Relaxed structures from a DFT study of NbF adsorbed on Si-terminated NbSi2(10-12)

They can include metastable forms and reference structures, such as a clean host or a free molecule. Learned potentials proposed many of the starting structures, and made any amorphous part.

A slab (FNb28Si60), relaxed in rev-vdW-DF2 with the first 45 atoms held:
89
Lattice="14.3393 0 0 -4.658 10.7008 0 0 0 22.5" pbc="T T F"
Si 10.837 1.617 6
Si 6.56 2.243 6.037
Si -0.275 5.184 6
Si 9.787 5.81 6.037
Si 2.952 8.751 6
Si -1.325 9.377 6.037
Si 13.782 0.504 6.487
Si 2.67 4.071 6.487
Si 5.897 7.638 6.487
Nb 8.364 0.541 6.881
Si 4.105 1.081 6.863
Nb 11.592 4.108 6.881
Si 7.332 4.648 6.863
Nb 0.479 7.674 6.881
Si 10.559 8.215 6.863
Nb 0.284 2.986 7.313
Nb 3.511 6.553 7.313
Nb 6.738 10.12 7.313
Nb 1.702 0.082 7.744
Nb 4.929 3.648 7.744
Nb 8.156 7.215 7.744
Si 9.119 3.031 7.763
Si -1.993 6.598 7.763
Si 1.234 10.165 7.763
Si 12.238 1.901 8.138
Si 1.126 5.468 8.138
Si 4.353 9.035 8.138
Si 6.803 2.023 8.588
Si 2.526 2.649 8.626
Si 10.03 5.59 8.588
Si 5.753 6.216 8.626
Si -1.082 9.157 8.588
Si 8.981 9.783 8.626
Si 9.748 0.911 9.076
Si -1.364 4.478 9.076
Si 1.863 8.045 9.076
Nb 4.331 0.947 9.47
Si 0.071 1.487 9.451
Nb 7.558 4.514 9.47
Si 3.298 5.054 9.451
Nb 10.785 8.081 9.47
Si 6.525 8.621 9.451
Nb 10.589 3.393 9.901
Nb -0.523 6.96 9.901
Nb 2.704 10.526 9.901
Nb 12.009 0.467 10.303
Si 5.079 3.422 10.324
Nb 0.888 4.061 10.321
Si 8.318 6.985 10.319
Nb 4.121 7.639 10.325
Si -2.797 10.553 10.32
Si 8.207 2.288 10.707
Si 11.449 5.869 10.732
Si 0.339 9.433 10.719
Si 12.839 3.069 11.184
Si 1.723 6.641 11.183
Si 9.191 9.549 11.232
Si 4.943 10.172 11.17
Si 2.725 2.432 11.267
Si 5.948 5.995 11.263
Si 5.708 1.321 11.706
Si 8.949 4.884 11.707
Si -2.185 8.452 11.718
Nb 0.303 1.38 12.032
Si 10.403 1.874 11.974
Nb 3.535 4.952 12.045
Nb 6.78 8.518 12.035
Si -0.671 5.474 12.219
Si 2.578 9.044 12.254
Nb 3.361 0.201 12.407
Nb 6.59 3.765 12.422
Nb 9.805 7.332 12.411
Nb 7.993 0.916 12.902
Si 1.137 3.838 12.95
Nb 11.173 4.402 12.885
Nb 0.069 8.02 12.875
Si 12.226 0.307 12.952
Si 4.391 7.434 12.956
Si 4.213 2.644 13.217
Si 7.431 6.209 13.208
Si -3.712 9.784 13.196
Si 12.901 2.622 13.612
Si 1.749 6.229 13.59
Si -2.21 6.849 13.616
Si 5.149 9.925 13.593
Si 1.027 10.438 13.607
Si 8.804 3.291 13.705
Nb 10.605 1.699 14.581
F 10.828 1.403 16.441

A slab (FNb28Si60), relaxed in rev-vdW-DF2 with the first 45 atoms held:
89
Lattice="14.3393 0 0 -4.658 10.7008 0 0 0 22.5" pbc="T T F"
Si 10.837 1.617 6
Si 6.56 2.243 6.037
Si -0.275 5.184 6
Si 9.787 5.81 6.037
Si 2.952 8.751 6
Si -1.325 9.377 6.037
Si 13.782 0.504 6.487
Si 2.67 4.071 6.487
Si 5.897 7.638 6.487
Nb 8.364 0.541 6.881
Si 4.105 1.081 6.863
Nb 11.592 4.108 6.881
Si 7.332 4.648 6.863
Nb 0.479 7.674 6.881
Si 10.559 8.215 6.863
Nb 0.284 2.986 7.313
Nb 3.511 6.553 7.313
Nb 6.738 10.12 7.313
Nb 1.702 0.082 7.744
Nb 4.929 3.648 7.744
Nb 8.156 7.215 7.744
Si 9.119 3.031 7.763
Si -1.993 6.598 7.763
Si 1.234 10.165 7.763
Si 12.238 1.901 8.138
Si 1.126 5.468 8.138
Si 4.353 9.035 8.138
Si 6.803 2.023 8.588
Si 2.526 2.649 8.626
Si 10.03 5.59 8.588
Si 5.753 6.216 8.626
Si -1.082 9.157 8.588
Si 8.981 9.783 8.626
Si 9.748 0.911 9.076
Si -1.364 4.478 9.076
Si 1.863 8.045 9.076
Nb 4.331 0.947 9.47
Si 0.071 1.487 9.451
Nb 7.558 4.514 9.47
Si 3.298 5.054 9.451
Nb 10.785 8.081 9.47
Si 6.525 8.621 9.451
Nb 10.589 3.393 9.901
Nb -0.523 6.96 9.901
Nb 2.704 10.526 9.901
Nb 12.004 0.489 10.305
Si 5.09 3.437 10.315
Nb 0.897 4.056 10.334
Si 8.316 6.99 10.321
Nb 4.118 7.626 10.302
Si -2.804 10.554 10.332
Si 8.208 2.309 10.713
Si 11.445 5.872 10.719
Si 0.338 9.431 10.719
Si 2.735 2.396 11.163
Si 12.835 3.062 11.188
Si 5.95 6.024 11.249
Si 1.722 6.632 11.187
Si 4.958 10.182 11.161
Si 9.185 9.57 11.264
Si 5.73 1.327 11.654
Si 8.931 4.89 11.713
Si -2.179 8.47 11.711
Nb 0.315 1.378 12.049
Nb 3.533 4.975 12.016
Nb 6.776 8.517 12.037
Si 10.452 1.894 12.209
Si -0.684 5.45 12.19
Si 2.587 9.025 12.182
Nb 3.377 0.213 12.439
Nb 6.564 3.784 12.395
Nb 9.81 7.34 12.404
Nb 0.073 7.976 12.845
Si 12.258 0.235 12.94
Nb 7.975 0.857 12.865
Nb 11.18 4.437 12.871
Si 1.215 3.741 12.993
Si 4.378 7.346 12.951
Si 7.425 6.2 13.203
Si -3.67 9.771 13.219
Si 3.754 2.734 13.3
Si 12.797 2.588 13.589
Si 8.897 3.288 13.632
Si 1.584 6.067 13.582
Si -2.2 6.854 13.601
Si 4.935 9.687 13.57
Si 0.975 10.201 13.73
Nb 5.858 1.897 14.349
F 6.194 2.436 16.13
